Relaxed crystal structures

Ba2MnRuO6 (C2/m), relaxed in r2SCAN:
{"group": "C2/m", "cell": {"a": 10.082, "b": 5.624, "c": 14.044, "beta": 90.12}, "sites": [["Ba", "4i", -0.0147, 0, 0.2494], ["Ba", "4i", 0.3254, 0, 0.0887], ["Ba", "4i", 0.3276, 0, 0.4065], ["Mn", "2a", 0, 0, 0], ["Mn", "4i", 0.3428, 0, 0.6523], ["Ru", "2c", 0, 0, 0.5], ["Ru", "4i", 0.3501, 0, 0.8413], ["O", "4i", 0.1653, 0, 0.5786], ["O", "4i", 0.1859, 0, 0.9108], ["O", "4i", 0.5052, 0, 0.7577], ["O", "8j", 0.0761, 0.2423, 0.0786], ["O", "8j", 0.0775, 0.2495, 0.42], ["O", "8j", 0.2209, 0.2757, 0.2546]]}

Ba2MnRuO6 (R-3m), relaxed in r2SCAN:
{"group": "R-3m", "cell": {"a": 5.71, "c": 42.611}, "sites": [["Ba", "6c", 0, 0, 0.2478], ["Ba", "6c", 0, 0, 0.3605], ["Ba", "6c", 0, 0, 0.1415], ["Ru", "3a", 0, 0, 0], ["Ru", "6c", 0, 0, 0.0594], ["Mn", "3b", 0, 0, 0.5], ["Mn", "6c", 0, 0, 0.4417], ["O", "18h", 0.8441, 0.1559, 0.0307], ["O", "18h", 0.1702, 0.8298, 0.0852], ["O", "18h", 0.8536, 0.1464, 0.5286]]}

Ba2MnRuO6 (R-3m), relaxed in HSE06:
{"group": "R-3m", "cell": {"a": 5.706, "c": 42.419}, "sites": [["Ba", "6c", 0, 0, 0.2486], ["Ba", "6c", 0, 0, 0.3604], ["Ba", "6c", 0, 0, 0.1407], ["Ru", "3a", 0, 0, 0], ["Ru", "6c", 0, 0, 0.0588], ["Mn", "3b", 0, 0, 0.5], ["Mn", "6c", 0, 0, 0.4416], ["O", "18h", 0.8441, 0.1559, 0.0309], ["O", "18h", 0.1697, 0.8303, 0.0848], ["O", "18h", 0.855, 0.145, 0.5288]]}

Ba2MnRuO6 (C2/m), relaxed in HSE06:
{"group": "C2/m", "cell": {"a": 10.131, "b": 5.603, "c": 14.056, "beta": 89.94}, "sites": [["Ba", "4i", -0.0171, 0, 0.2498], ["Ba", "4i", 0.3232, 0, 0.0889], ["Ba", "4i", 0.3261, 0, 0.407], ["Mn", "2a", 0, 0, 0], ["Mn", "4i", 0.3467, 0, 0.6528], ["Ru", "2c", 0, 0, 0.5], ["Ru", "4i", 0.3531, 0, 0.842], ["O", "4i", 0.1586, 0, 0.5777], ["O", "4i", 0.1899, 0, 0.9096], ["O", "4i", 0.5098, 0, 0.7628], ["O", "8j", 0.0757, 0.2435, 0.0783], ["O", "8j", 0.0778, 0.2483, 0.421], ["O", "8j", 0.2156, 0.2769, 0.2529]]}

Ni3(BO3)2 (Pnnm), relaxed in r2SCAN:
{"group": "Pnnm", "cell": {"a": 4.449, "b": 5.399, "c": 8.276}, "sites": [["Ni", "2a", 0, 0, 0], ["Ni", "4f", 0, 0.5, 0.1834], ["B", "4g", 0.4582, 0.2535, 0], ["O", "4g", 0.2452, 0.6764, 0], ["O", "8h", 0.2011, 0.7016, 0.3592]]}
